Relaxed point defects in Ga2Mg5Se8 (P2)

Each is one defect in a periodic cell, named by the atoms that it adds and removes. Nearby atoms may have rearranged, and its site needn't be the most stable one. Unless it was free, the lattice is the bulk crystal's, which may come from another functional.

Se in place of one Mg atom (Ga8Mg19Se33, charge +1, atomic moments summing to 0.6 μB), relaxed in r2SCAN:
60
Lattice="11.9263 0 0.0022 5.9631 11.2797 0.0011 5.9448 0 11.6301" pbc="T T T"
Mg 5.947 5.626 0.017
Mg 8.977 8.646 0.04
Mg 14.881 8.637 0.007
Se 1.53 1.217 1.239
Se 10.17 4.185 1.222
Se 7.505 1.273 1.331
Se 4.417 4.062 1.412
Se 7.42 7.102 1.449
Se 16.467 10.097 1.406
Se 13.386 7.094 1.498
Se 10.466 10.141 1.462
Ga 14.911 11.211 2.763
Mg 5.962 2.583 2.916
Mg 14.909 5.631 2.911
Mg 8.92 5.701 2.944
Mg 17.868 8.613 2.924
Mg 11.938 8.697 2.935
Ga 8.894 11.231 2.88
Se 11.472 3.146 3.284
Se 19.316 10.12 4.349
Se 13.46 10.211 4.342
Se 4.379 1.247 4.412
Se 7.485 4.094 4.418
Se 10.464 7.137 4.37
Se 16.381 7.089 4.386
Se 10.382 1.352 4.469
Se 13.588 4.149 4.634
Mg 17.879 5.646 5.827
Mg 8.938 8.694 5.808
Mg 14.894 8.68 5.823
Ga 14.993 2.581 5.904
Ga 8.876 2.716 5.889
Mg 11.918 5.716 5.868
Se 13.486 1.243 7.184
Se 7.496 1.285 7.213
Se 10.366 4.137 7.21
Se 16.403 10.177 7.245
Se 16.379 4.098 7.258
Se 19.359 7.116 7.25
Se 13.388 7.187 7.328
Se 10.465 10.121 7.287
Ga 8.964 0.021 8.74
Mg 11.916 2.628 8.656
Mg 8.92 5.688 8.735
Mg 14.892 5.674 8.716
Mg 17.873 8.665 8.689
Ga 20.847 11.212 8.729
Mg 5.96 2.632 8.774
Mg 11.893 8.703 8.81
Se 10.418 1.289 10.235
Se 16.299 1.26 10.243
Se 13.396 4.116 10.176
Se 10.433 7.104 10.207
Se 16.402 7.12 10.167
Se 19.328 10.099 10.178
Se 7.506 4.107 10.255
Se 13.424 10.206 10.262
Ga 14.8 2.609 11.501
Ga 8.972 2.627 11.594
Mg 17.893 5.671 11.614

Se in place of one Mg atom (Ga8Mg19Se33, charge -1, atomic moments summing to 0.6 μB), relaxed in r2SCAN:
60
Lattice="11.9263 0 0.0022 5.9631 11.2797 0.0011 5.9448 0 11.6301" pbc="T T T"
Ga 8.94 2.619 0.009
Mg 8.965 8.61 0.024
Ga 3.083 2.664 0.073
Mg 5.936 5.59 0.073
Mg 12.041 5.628 0.132
Se 13.246 7.819 0.835
Se 1.585 1.267 1.357
Se 7.516 1.255 1.388
Se 4.377 4.137 1.445
Se 10.387 4.053 1.404
Se 7.448 7.072 1.469
Se 10.424 10.07 1.538
Se 16.56 10.239 1.549
Se 13.487 6.11 2.531
Mg 5.901 2.647 2.87
Mg 11.96 2.584 2.931
Mg 8.925 5.6 2.92
Ga 8.911 11.24 2.939
Ga 14.91 11.264 2.945
Mg 11.96 8.613 2.985
Mg 17.882 8.578 2.978
Se 16.367 7.022 4.265
Se 4.42 1.252 4.446
Se 7.472 4.072 4.44
Se 10.41 7.059 4.394
Se 13.439 10.089 4.395
Se 19.336 10.102 4.405
Se 10.35 1.299 4.482
Se 13.431 3.996 4.494
Ga 14.929 2.641 5.804
Ga 8.926 2.657 5.846
Mg 11.94 5.585 5.802
Mg 17.82 5.663 5.766
Mg 8.91 8.636 5.838
Mg 15.001 8.57 5.75
Se 7.521 1.275 7.227
Se 13.479 1.292 7.168
Se 10.364 4.104 7.247
Se 16.369 4.078 7.224
Se 13.45 7.044 7.22
Se 19.332 7.062 7.279
Se 16.421 10.049 7.315
Se 10.476 10.075 7.258
Ga 14.921 0.012 8.635
Mg 12.014 8.598 8.649
Mg 11.91 2.599 8.731
Mg 14.891 5.597 8.733
Ga 14.918 11.226 8.74
Mg 5.996 2.658 8.76
Mg 8.922 5.665 8.763
Mg 17.868 8.569 8.784
Se 10.536 7.093 10.14
Se 19.395 10.15 10.103
Se 16.322 1.283 10.232
Se 16.389 6.997 10.224
Se 13.404 10.064 10.173
Se 10.372 1.255 10.265
Se 7.529 4.102 10.298
Se 13.432 4.068 10.263
Mg 21.253 8.983 11.401

Se in place of one Mg atom (Ga8Mg19Se33, charge -3, atomic moments summing to 0.6 μB), loosely relaxed in r2SCAN:
60
Lattice="11.9263 0 0.0022 5.9631 11.2797 0.0011 5.9448 0 11.6301" pbc="T T T"
Mg 5.994 5.619 0.015
Mg 8.896 8.608 0.047
Ga 3.02 2.577 0.073
Mg 11.907 5.576 0.168
Se 10.054 3.968 1.143
Se 13.606 7.383 1.18
Se 7.33 1.12 1.358
Se 4.451 4.117 1.407
Se 1.596 1.437 1.517
Se 7.441 7.054 1.513
Se 10.405 9.986 1.531
Se 16.495 10.212 1.525
Se 12.108 5.458 2.755
Ga 2.957 0.017 2.902
Mg 5.946 2.61 2.93
Mg 9.171 5.628 2.914
Mg 14.723 5.587 2.883
Mg 11.877 8.422 2.947
Mg 17.883 8.631 2.936
Ga 8.916 0.012 2.962
Se 10.296 1.435 4.319
Se 16.384 7.036 4.325
Se 13.398 9.976 4.332
Se 7.465 4.128 4.405
Se 19.263 10.201 4.36
Se 4.541 1.139 4.491
Se 13.774 3.937 4.699
Se 10.181 7.282 4.656
Mg 11.956 5.587 5.538
Ga 8.877 2.592 5.757
Mg 17.84 5.599 5.822
Mg 14.917 8.586 5.796
Ga 15.099 2.513 5.942
Mg 8.708 8.806 5.96
Se 10.332 4.117 7.098
Se 13.521 1.204 7.215
Se 7.472 1.269 7.245
Se 13.409 6.998 7.202
Se 19.249 7.068 7.35
Se 10.423 10.077 7.329
Se 16.393 10.056 7.299
Se 16.489 4.025 7.371
Mg 11.821 2.589 8.548
Mg 11.979 8.57 8.636
Mg 8.935 5.624 8.713
Mg 14.875 5.55 8.729
Ga 14.88 11.229 8.726
Mg 17.788 8.572 8.826
Ga 20.84 11.225 8.751
Mg 6.009 2.566 8.917
Se 13.27 4.031 10.108
Se 10.506 7.08 10.132
Se 10.366 1.267 10.204
Se 16.337 7.016 10.248
Se 13.368 10.065 10.161
Se 19.329 10.071 10.165
Se 16.22 1.224 10.287
Se 7.54 4.104 10.323
Mg 21.104 8.872 11.499
Ga 14.636 2.532 11.581

Se in place of one Ga atom (Ga7Mg20Se33, charge +1), relaxed in r2SCAN:
60
Lattice="11.9263 0 0.0022 5.9631 11.2797 0.0011 5.9448 0 11.6301" pbc="T T T"
Mg 5.942 5.627 0.033
Se 1.337 1.309 1.106
Se 7.514 1.297 1.363
Se 4.387 4.052 1.405
Se 10.368 4.133 1.374
Se 7.431 7.119 1.466
Se 13.408 7.115 1.451
Se 10.45 10.152 1.463
Se 16.425 10.15 1.468
Ga 8.941 0.009 2.906
Se 2.966 0.084 2.929
Mg 5.987 2.633 2.92
Mg 11.889 2.639 2.859
Mg 14.9 5.649 2.908
Mg 8.933 5.657 2.909
Mg 17.827 8.622 2.887
Mg 11.977 8.623 2.952
Se 10.371 1.308 4.43
Se 13.486 4.043 4.4
Se 7.494 4.122 4.431
Se 10.452 7.104 4.354
Se 16.39 7.108 4.374
Se 19.357 10.11 4.403
Se 13.386 10.156 4.356
Se 4.603 1.285 4.67
Ga 8.948 2.668 5.813
Mg 11.943 5.616 5.787
Mg 17.876 5.658 5.82
Mg 14.882 8.682 5.823
Ga 14.923 2.667 5.876
Mg 9.004 8.617 5.885
Se 7.517 1.302 7.171
Se 13.478 1.28 7.19
Se 10.387 4.114 7.198
Se 16.344 4.135 7.237
Se 13.387 7.091 7.244
Se 16.427 10.128 7.248
Se 19.347 7.118 7.265
Se 10.45 10.119 7.311
Mg 5.954 2.628 8.717
Mg 11.913 2.631 8.717
Mg 8.95 5.682 8.707
Mg 14.875 5.677 8.741
Mg 11.915 8.613 8.724
Mg 17.872 8.663 8.726
Ga 14.901 11.258 8.69
Ga 20.847 11.255 8.751
Se 13.374 10.126 10.132
Se 10.339 1.292 10.238
Se 13.431 4.114 10.244
Se 7.472 4.151 10.196
Se 10.44 7.097 10.204
Se 16.389 7.131 10.193
Se 19.325 10.127 10.197
Se 16.309 1.303 10.255
Ga 8.888 2.676 11.556
Ga 14.881 2.667 11.618
Mg 17.869 5.668 11.627
Mg 14.822 8.647 11.578
Mg 20.866 8.684 11.63

Mg in place of one Se atom (Ga8Mg21Se31, charge +2), loosely relaxed in r2SCAN:
60
Lattice="11.9263 0 0.0022 5.9631 11.2797 0.0011 5.9448 0 11.6301" pbc="T T T"
Ga 8.942 2.58 0.032
Mg 11.941 5.625 0.004
Mg 14.954 8.725 0.003
Se 1.567 1.249 1.311
Se 4.41 4.142 1.317
Se 7.439 1.252 1.352
Se 10.407 4.054 1.384
Se 7.46 7.138 1.435
Se 13.446 7.112 1.428
Se 10.535 10.16 1.423
Se 16.159 10.16 1.714
Mg 6.024 2.765 2.773
Mg 8.984 5.671 2.85
Mg 11.901 8.571 2.772
Ga 8.933 11.22 2.814
Mg 11.85 2.465 2.883
Mg 14.882 5.602 2.88
Mg 17.866 8.692 2.86
Ga 14.45 11.099 3.204
Se 4.432 1.391 4.309
Se 10.52 7.119 4.336
Se 16.431 7.058 4.298
Se 19.388 10.143 4.319
Se 10.231 1.213 4.443
Se 13.448 4.01 4.372
Se 7.534 4.145 4.393
Mg 12.216 11.201 5.471
Mg 8.915 8.609 5.733
Ga 9.009 2.728 5.759
Ga 14.919 2.694 5.827
Mg 5.99 5.647 5.789
Mg 11.959 5.59 5.766
Mg 15.151 8.449 5.964
Se 13.537 1.256 7.132
Se 7.559 1.356 7.204
Se 10.414 4.115 7.206
Se 16.366 4.116 7.19
Se 7.457 7.1 7.234
Se 13.425 7.076 7.22
Se 10.544 10.051 7.171
Se 16.457 10.156 7.234
Ga 14.974 0.045 8.688
Mg 11.964 2.604 8.696
Mg 8.96 5.676 8.72
Mg 11.982 8.584 8.732
Mg 17.926 8.643 8.7
Mg 5.929 2.672 8.763
Mg 14.921 5.636 8.753
Ga 14.959 11.205 8.756
Se 13.405 10.11 10.15
Se 19.434 10.133 10.077
Se 10.385 1.279 10.226
Se 7.511 4.107 10.221
Se 13.479 4.068 10.232
Se 10.456 7.136 10.173
Se 16.443 7.106 10.162
Se 16.378 1.248 10.271
Ga 8.944 2.639 11.593
Mg 11.95 5.667 11.592
Mg 14.937 8.655 11.612

Mg in place of one Se atom (Ga8Mg21Se31, charge +4), relaxed in r2SCAN:
60
Lattice="11.9263 0 0.0022 5.9631 11.2797 0.0011 5.9448 0 11.6301" pbc="T T T"
Se 1.568 1.272 1.324
Se 7.553 1.263 1.255
Se 4.438 4.096 1.346
Se 10.434 4.067 1.358
Se 7.495 7.123 1.418
Se 13.447 7.099 1.448
Se 16.504 10.025 1.359
Se 10.538 10.197 1.42
Ga 9.381 0.386 2.448
Mg 11.544 8.257 2.56
Mg 6.027 2.685 2.764
Mg 8.945 5.606 2.827
Ga 8.871 11.163 2.8
Mg 12.014 2.633 2.894
Mg 14.93 5.611 2.881
Mg 17.966 8.622 2.912
Se 4.338 1.426 4.288
Se 7.51 4.076 4.346
Se 16.455 7.064 4.308
Se 10.408 1.193 4.423
Se 13.489 4.103 4.423
Se 10.4 7.036 4.392
Se 19.336 10.177 4.359
Ga 8.993 2.717 5.677
Mg 8.796 8.562 5.73
Mg 5.998 5.599 5.771
Mg 11.933 5.603 5.809
Ga 14.875 2.745 5.884
Mg 5.626 0.281 6.104
Mg 15.312 8.235 6.214
Se 13.487 1.255 7.125
Se 7.62 1.352 7.207
Se 10.379 4.05 7.158
Se 16.376 4.118 7.216
Se 16.484 10.17 7.234
Se 13.395 7.045 7.295
Se 19.324 7.064 7.263
Se 10.319 9.885 7.383
Mg 11.929 2.595 8.683
Mg 8.958 5.642 8.68
Mg 17.929 8.651 8.735
Ga 14.844 0.072 8.774
Mg 5.988 2.717 8.785
Mg 14.92 5.622 8.8
Mg 11.998 8.549 8.831
Ga 14.994 11.143 8.803
Se 10.392 1.27 10.237
Se 16.372 1.281 10.229
Se 7.553 4.11 10.23
Se 13.428 4.089 10.218
Se 10.426 7.077 10.172
Se 16.429 7.127 10.184
Se 13.363 10.172 10.182
Se 19.324 10.177 10.173
Ga 14.938 2.715 11.523
Mg 20.82 8.653 11.544
Ga 8.96 2.636 11.597
Mg 17.92 5.631 11.59
Mg 11.926 5.669 11.63
Mg 14.906 8.698 11.59

Mg in place of one Se atom (Ga8Mg21Se31, charge -2), loosely relaxed in r2SCAN:
60
Lattice="11.9263 0 0.0022 5.9631 11.2797 0.0011 5.9448 0 11.6301" pbc="T T T"
Ga 3.044 2.679 0.038
Mg 5.83 5.6 0.127
Mg 14.805 8.54 0.088
Se 1.6 1.23 1.29
Se 7.478 1.278 1.323
Se 10.33 4.131 1.332
Se 10.453 10.042 1.373
Se 7.388 7.094 1.453
Se 16.339 10.037 1.47
Se 4.268 4.129 1.591
Se 13.397 6.913 1.572
Mg 11.958 2.661 2.742
Mg 11.878 8.555 2.848
Mg 5.944 2.597 2.863
Mg 8.928 5.667 2.916
Ga 9.011 11.246 2.867
Ga 14.795 11.186 2.907
Mg 17.818 8.599 2.961
Mg 14.368 5.288 3.653
Se 10.32 1.292 4.288
Se 19.311 10.192 4.29
Se 4.639 1.048 4.37
Se 7.462 4.116 4.399
Se 16.371 7.008 4.401
Se 10.278 7.243 4.378
Se 13.359 9.953 4.364
Ga 15.272 2.998 5.216
Mg 12.66 3.312 5.349
Mg 12.192 6.103 5.586
Ga 8.955 2.663 5.731
Mg 8.859 8.817 5.833
Mg 17.897 5.661 5.889
Mg 14.942 8.607 5.854
Se 10.529 4.15 7.004
Se 13.576 1.488 7.126
Se 7.573 1.288 7.163
Se 19.416 7.138 7.28
Se 16.468 10.13 7.259
Se 10.407 10.172 7.342
Se 16.529 4.112 7.35
Se 13.413 7.273 7.482
Mg 9.013 5.622 8.644
Ga 14.84 0.067 8.748
Mg 11.947 2.643 8.677
Mg 14.918 5.6 8.691
Mg 17.887 8.635 8.739
Ga 14.949 11.27 8.703
Mg 6.031 2.596 8.769
Mg 11.848 8.737 8.851
Se 10.401 1.339 10.227
Se 7.566 4.108 10.222
Se 10.395 7.073 10.218
Se 16.392 7.097 10.177
Se 19.339 10.099 10.201
Se 13.407 10.214 10.189
Se 16.297 1.318 10.292
Se 13.359 4.16 10.256
Ga 14.827 2.691 11.607
Mg 17.89 5.637 11.605
Mg 14.839 8.628 11.599

Mg in place of one Se atom (Ga8Mg21Se31, charge -4), loosely relaxed in r2SCAN:
60
Lattice="11.9263 0 0.0022 5.9631 11.2797 0.0011 5.9448 0 11.6301" pbc="T T T"
Ga 8.982 2.742 0.032
Ga 2.998 2.785 0.047
Mg 14.945 8.511 0.08
Se 7.564 1.326 1.345
Se 4.486 4.2 1.354
Se 10.396 4.202 1.382
Se 7.46 7.165 1.433
Se 10.48 10.059 1.352
Se 16.453 10.06 1.397
Se 13.468 6.994 1.535
Se 13.557 1.642 1.657
Ga 3.172 0.082 2.835
Ga 9.052 0.022 2.874
Mg 5.95 2.641 2.886
Mg 8.96 5.71 2.94
Mg 11.96 8.622 2.869
Mg 17.821 8.593 2.9
Mg 11.946 3.171 3.317
Mg 14.745 5.33 3.265
Se 7.386 4.238 4.246
Se 7.532 10.08 4.231
Se 10.226 1.517 4.291
Se 13.467 10.086 4.266
Se 4.557 1.168 4.39
Se 16.4 7.103 4.388
Se 10.421 7.232 4.384
Ga 14.417 2.937 4.518
Mg 12.455 0.895 5.365
Mg 12.084 5.41 5.355
Mg 14.92 8.672 5.784
Mg 17.893 5.621 5.882
Mg 9.012 8.759 5.871
Ga 8.066 3.646 6.79
Se 13.396 7.05 7.104
Se 7.406 1.219 7.232
Se 16.334 4.099 7.155
Se 10.663 4.211 7.232
Se 19.386 7.254 7.232
Se 16.426 10.182 7.271
Se 10.428 10.145 7.43
Se 13.633 1.431 7.547
Mg 8.971 5.631 8.576
Mg 14.955 5.618 8.563
Ga 8.881 0.081 8.711
Mg 5.854 2.685 8.668
Mg 11.977 8.566 8.652
Mg 17.905 8.696 8.729
Mg 11.911 2.71 8.824
Ga 20.816 11.22 8.938
Se 10.45 7.093 10.135
Se 16.424 7.094 10.115
Se 13.432 10.045 10.141
Se 7.508 4.138 10.229
Se 13.509 4.2 10.243
Se 10.299 1.342 10.289
Se 16.355 1.322 10.348
Se 19.341 9.985 10.356
Mg 11.949 5.69 11.606
Mg 17.914 5.673 11.625
Mg 14.924 8.61 11.572

Mg in place of one Se atom (Ga8Mg21Se31, charge +3, atomic moments summing to 0.4 μB), loosely relaxed in r2SCAN:
60
Lattice="11.9263 0 0.0022 5.9631 11.2797 0.0011 5.9448 0 11.6301" pbc="T T T"
Se 1.564 1.258 1.294
Se 7.491 1.286 1.295
Se 4.42 4.123 1.321
Se 10.421 4.075 1.369
Se 7.477 7.129 1.424
Se 13.452 7.097 1.429
Se 10.53 10.184 1.415
Se 16.341 10.115 1.535
Mg 11.689 8.377 2.642
Mg 6.019 2.734 2.767
Mg 8.958 5.637 2.842
Ga 8.893 11.2 2.798
Ga 8.887 0.075 2.882
Mg 11.928 2.551 2.863
Mg 14.907 5.601 2.882
Mg 17.915 8.653 2.885
Se 4.387 1.402 4.299
Se 16.454 7.047 4.303
Se 19.363 10.161 4.335
Se 7.528 4.098 4.377
Se 13.461 4.056 4.388
Se 10.447 7.075 4.375
Se 10.36 1.24 4.457
Ga 9.013 2.726 5.733
Mg 8.849 8.593 5.741
Mg 5.94 0.072 5.78
Ga 14.894 2.718 5.847
Mg 6.002 5.61 5.787
Mg 11.949 5.594 5.785
Mg 15.254 8.317 6.109
Se 13.518 1.26 7.134
Se 7.59 1.353 7.207
Se 10.402 4.097 7.19
Se 16.368 4.106 7.201
Se 16.478 10.16 7.24
Se 13.409 7.059 7.259
Se 19.351 7.083 7.253
Se 10.426 9.986 7.279
Ga 14.902 0.065 8.744
Mg 11.949 2.606 8.691
Mg 8.959 5.665 8.704
Mg 17.935 8.649 8.727
Mg 5.951 2.681 8.768
Mg 14.922 5.623 8.772
Mg 11.986 8.569 8.775
Ga 14.986 11.183 8.778
Se 19.373 10.162 10.141
Se 10.401 1.273 10.236
Se 7.527 4.106 10.214
Se 13.457 4.083 10.222
Se 10.44 7.114 10.172
Se 16.436 7.115 10.167
Se 13.392 10.136 10.154
Se 16.375 1.265 10.256
Ga 8.953 2.639 11.582
Ga 14.918 2.658 11.597
Mg 17.904 5.625 11.602
Mg 11.935 5.672 11.604
Mg 14.921 8.669 11.597
Mg 20.865 8.694 11.592

Ga in place of one Se atom (Ga9Mg20Se31, charge +1), loosely relaxed in r2SCAN:
60
Lattice="11.9263 0 0.0022 5.9631 11.2797 0.0011 5.9448 0 11.6301" pbc="T T T"
Mg 9.007 8.68 0.012
Mg 14.801 8.786 0.106
Se 7.464 1.425 1.187
Se 1.633 1.228 1.343
Se 4.408 4.123 1.299
Se 10.418 4.126 1.347
Se 13.358 7.118 1.544
Se 7.409 7.196 1.461
Se 10.607 10.084 1.521
Se 16.087 10.185 1.78
Mg 11.99 2.632 2.82
Mg 6.005 2.713 2.783
Mg 8.924 5.668 2.832
Mg 14.927 5.629 2.873
Mg 17.811 8.751 2.939
Ga 9.019 11.217 2.884
Ga 8.644 0.358 3.114
Mg 11.823 8.505 3.071
Se 19.429 10.134 4.346
Se 4.586 1.242 4.378
Se 13.574 4.02 4.404
Se 7.506 4.13 4.379
Se 16.37 7.098 4.37
Se 10.468 1.438 4.451
Se 10.404 6.964 4.452
Ga 12.935 10.764 4.842
Ga 15.016 2.598 5.829
Ga 9.019 2.748 5.764
Mg 11.951 5.482 5.808
Mg 5.98 5.656 5.782
Mg 8.945 8.636 5.834
Mg 14.834 8.434 5.947
Se 7.535 1.177 6.961
Se 16.364 10.061 7.123
Se 13.533 1.267 7.15
Se 16.413 4.079 7.196
Se 10.364 4.104 7.288
Se 13.306 6.983 7.329
Se 19.36 7.09 7.263
Se 10.467 10.104 7.282
Mg 5.967 2.514 8.65
Ga 14.918 11.176 8.645
Mg 11.976 2.605 8.711
Mg 14.954 5.635 8.723
Mg 17.873 8.65 8.657
Ga 20.873 11.251 8.735
Mg 8.925 5.693 8.775
Mg 11.867 8.606 8.773
Se 13.422 10.097 10.126
Se 19.292 10.149 10.121
Se 10.355 1.231 10.163
Se 7.47 4.038 10.187
Se 13.453 4.164 10.19
Se 16.432 7.122 10.161
Se 16.351 1.267 10.25
Se 10.339 7.186 10.278
Ga 14.921 2.717 11.548
Ga 8.95 2.608 11.557
Mg 11.918 5.718 11.604
Mg 17.911 5.659 11.608

Ga in place of one Se atom (Ga9Mg20Se31, charge +3), relaxed in r2SCAN:
60
Lattice="11.9263 0 0.0022 5.9631 11.2797 0.0011 5.9448 0 11.6301" pbc="T T T"
Mg 5.965 5.685 0.014
Mg 11.957 5.701 0.024
Mg 8.997 8.724 0.014
Se 7.53 1.299 1.264
Se 1.572 1.278 1.361
Se 4.415 4.105 1.358
Se 10.428 4.092 1.382
Se 7.478 7.143 1.433
Se 16.468 10.046 1.388
Se 13.393 7.189 1.544
Se 10.548 10.207 1.495
Ga 9.334 0.396 2.478
Mg 5.987 2.685 2.821
Mg 8.967 5.663 2.848
Mg 12.011 2.648 2.916
Mg 14.908 5.645 2.889
Mg 11.766 8.583 2.944
Mg 17.966 8.661 2.934
Ga 8.935 11.255 2.882
Se 16.433 7.102 4.324
Se 10.383 1.217 4.43
Se 4.44 1.351 4.417
Se 7.51 4.104 4.356
Se 13.507 4.1 4.446
Se 10.416 7.061 4.425
Se 19.374 10.177 4.38
Ga 12.062 10.745 5.398
Ga 8.908 2.664 5.726
Mg 5.988 5.631 5.779
Mg 11.907 5.575 5.829
Mg 8.85 8.599 5.803
Ga 14.938 2.714 5.888
Mg 15.184 8.317 6.148
Se 7.466 1.23 7.087
Se 13.507 1.289 7.152
Se 10.334 4.024 7.172
Se 16.373 4.148 7.229
Se 16.43 10.169 7.235
Se 13.361 7.044 7.311
Se 19.325 7.083 7.278
Se 10.437 10.026 7.289
Ga 14.904 0.076 8.732
Mg 11.909 2.591 8.705
Mg 5.972 2.658 8.71
Mg 8.922 5.624 8.702
Mg 17.905 8.677 8.726
Ga 14.894 11.207 8.732
Mg 14.92 5.65 8.803
Mg 11.94 8.583 8.811
Se 19.367 10.18 10.134
Se 10.329 1.272 10.222
Se 16.367 1.304 10.242
Se 7.48 4.11 10.245
Se 13.417 4.109 10.225
Se 10.395 7.079 10.181
Se 16.424 7.154 10.195
Se 13.37 10.142 10.18
Ga 14.936 2.738 11.535
Ga 8.923 2.65 11.598
Mg 20.794 8.653 11.576

Ga in place of one Se atom (Ga9Mg20Se31, charge +5), relaxed in r2SCAN:
60
Lattice="11.9263 0 0.0022 5.9631 11.2797 0.0011 5.9448 0 11.6301" pbc="T T T"
Se 7.546 1.238 1.232
Se 16.538 10.025 1.327
Se 1.59 1.269 1.363
Se 4.442 4.07 1.36
Se 10.446 4.061 1.364
Se 7.482 7.118 1.418
Se 13.479 7.091 1.427
Se 10.563 10.19 1.427
Ga 9.374 0.354 2.415
Mg 11.623 8.275 2.582
Mg 6.069 2.674 2.752
Mg 8.966 5.625 2.805
Ga 8.849 11.076 2.77
Mg 12 2.61 2.919
Mg 14.942 5.612 2.882
Mg 17.958 8.619 2.909
Se 7.492 4.115 4.315
Se 16.448 7.079 4.309
Se 10.369 1.156 4.412
Se 4.391 1.413 4.383
Se 13.503 4.089 4.425
Se 10.438 7.031 4.375
Se 19.328 10.18 4.374
Ga 8.95 2.714 5.588
Mg 8.828 8.551 5.668
Mg 6.007 5.642 5.772
Mg 11.911 5.565 5.818
Ga 14.857 2.813 5.958
Ga 5.546 0.4 6.184
Mg 15.271 8.249 6.185
Se 7.51 1.305 7.146
Se 13.474 1.265 7.119
Se 10.318 3.994 7.132
Se 16.379 4.173 7.242
Se 19.373 7.096 7.243
Se 16.459 10.175 7.232
Se 13.383 7.03 7.28
Se 10.383 9.987 7.342
Mg 11.901 2.599 8.679
Mg 8.951 5.626 8.665
Mg 17.936 8.642 8.705
Ga 14.804 0.166 8.813
Mg 17.874 2.75 8.809
Mg 14.901 5.652 8.828
Mg 12.053 8.54 8.831
Ga 15.036 11.027 8.9
Se 10.437 7.078 10.121
Se 19.351 10.152 10.146
Se 10.384 1.263 10.235
Se 7.561 4.093 10.229
Se 13.414 4.085 10.215
Se 16.448 7.137 10.181
Se 13.347 10.161 10.241
Se 16.369 1.298 10.25
Ga 14.922 2.733 11.545
Mg 20.855 8.637 11.531
Ga 8.96 2.626 11.61
Mg 17.928 5.629 11.591
Mg 11.91 5.668 11.624
Mg 14.923 8.663 11.616

Ga in place of one Se atom (Ga9Mg20Se31, charge -1), loosely relaxed in r2SCAN:
60
Lattice="11.9263 0 0.0022 5.9631 11.2797 0.0011 5.9448 0 11.6301" pbc="T T T"
Mg 11.903 5.676 0.016
Ga 3.051 2.829 0.12
Se 4.652 4.239 1.319
Se 10.25 4.158 1.327
Se 7.464 1.291 1.367
Se 7.433 7.175 1.424
Se 13.4 7.206 1.352
Se 10.381 10.208 1.458
Se 16.409 10.156 1.458
Se 13.712 1.987 2.085
Mg 15.052 5.851 2.786
Mg 11.856 8.647 2.845
Mg 5.928 2.63 2.949
Mg 8.866 5.699 2.895
Mg 17.941 8.753 2.898
Ga 14.824 11.217 2.89
Ga 3.124 0.054 3.118
Mg 11.484 2.922 3.216
Ga 13.81 3.949 3.951
Se 10.408 7.1 4.332
Se 13.36 10.022 4.332
Se 7.491 4.107 4.44
Se 16.531 7.212 4.374
Se 19.385 10.171 4.399
Se 10.227 1.186 4.505
Se 4.664 1.155 4.612
Mg 11.926 5.324 5.419
Ga 14.897 2.648 5.675
Mg 17.867 5.636 5.84
Mg 8.927 8.647 5.829
Mg 14.873 8.593 5.805
Ga 8.851 2.601 5.869
Se 13.337 6.881 7.064
Se 7.428 1.255 7.248
Se 13.547 1.256 7.229
Se 10.363 4.045 7.168
Se 16.416 4.066 7.227
Se 19.357 7.09 7.291
Se 10.439 10.055 7.311
Se 16.32 10.08 7.334
Mg 14.917 5.599 8.615
Mg 11.962 8.511 8.596
Mg 11.886 2.53 8.686
Mg 8.945 5.613 8.702
Mg 17.864 8.632 8.739
Ga 20.855 11.237 8.741
Mg 5.924 2.643 8.788
Ga 14.825 11.251 8.777
Se 13.45 4.062 10.134
Se 10.448 7.091 10.129
Se 16.341 7.086 10.16
Se 13.302 10.051 10.158
Se 19.317 10.12 10.183
Se 10.257 1.321 10.318
Se 16.318 1.263 10.304
Se 7.48 4.126 10.29
Mg 12.045 5.707 11.498
Ga 14.833 2.632 11.594
Mg 14.887 8.698 11.616
Mg 20.89 8.705 11.568

Ga in place of one Se atom (Ga9Mg20Se31, charge -3), relaxed in r2SCAN:
60
Lattice="11.9263 0 0.0022 5.9631 11.2797 0.0011 5.9448 0 11.6301" pbc="T T T"
Mg 5.914 5.629 0.04
Ga 3.022 2.701 0.089
Mg 14.963 8.757 0.101
Se 7.563 1.389 1.229
Se 10.416 9.9 1.191
Se 10.39 4.152 1.358
Se 13.441 7.09 1.352
Se 4.456 4.129 1.534
Se 7.336 7.093 1.507
Se 16.464 10.215 1.511
Se 1.76 1.323 1.551
Mg 11.83 8.523 2.782
Mg 6.078 2.52 2.903
Mg 11.976 2.734 2.932
Mg 8.863 5.592 2.897
Ga 9.311 11.124 2.898
Mg 14.869 5.778 2.981
Mg 17.869 8.757 2.982
Ga 14.687 11.152 2.989
Se 5.221 0.608 4.33
Se 13.304 4.361 4.331
Se 10.257 7.094 4.339
Se 19.502 10.199 4.308
Se 10.386 1.42 4.409
Ga 13.036 10.072 4.398
Se 7.432 4.127 4.466
Se 16.328 7.282 4.472
Ga 15.049 2.394 5.427
Ga 8.999 2.708 5.813
Mg 11.838 5.76 5.769
Mg 8.92 8.711 5.844
Mg 17.81 5.725 5.858
Mg 14.672 8.85 5.983
Se 7.553 1.356 7.207
Se 16.401 4.129 7.204
Se 13.445 1.305 7.285
Se 10.366 4.195 7.25
Se 19.335 7.16 7.305
Se 13.329 7.07 7.353
Se 10.395 10.12 7.358
Se 16.401 10.13 7.386
Mg 14.925 5.585 8.638
Mg 5.951 2.711 8.683
Mg 11.914 2.652 8.712
Mg 11.879 8.651 8.749
Ga 8.923 0.036 8.771
Ga 14.811 0.039 8.759
Mg 8.9 5.702 8.763
Mg 17.87 8.671 8.821
Se 16.332 1.36 10.223
Se 13.407 4.195 10.205
Se 10.409 7.123 10.241
Se 16.337 7.068 10.153
Se 13.31 10.18 10.176
Se 10.353 1.358 10.288
Se 7.506 4.106 10.272
Se 19.362 10.103 10.258
Ga 14.894 2.738 11.556
Mg 17.865 5.665 11.599
Mg 14.714 8.559 11.55
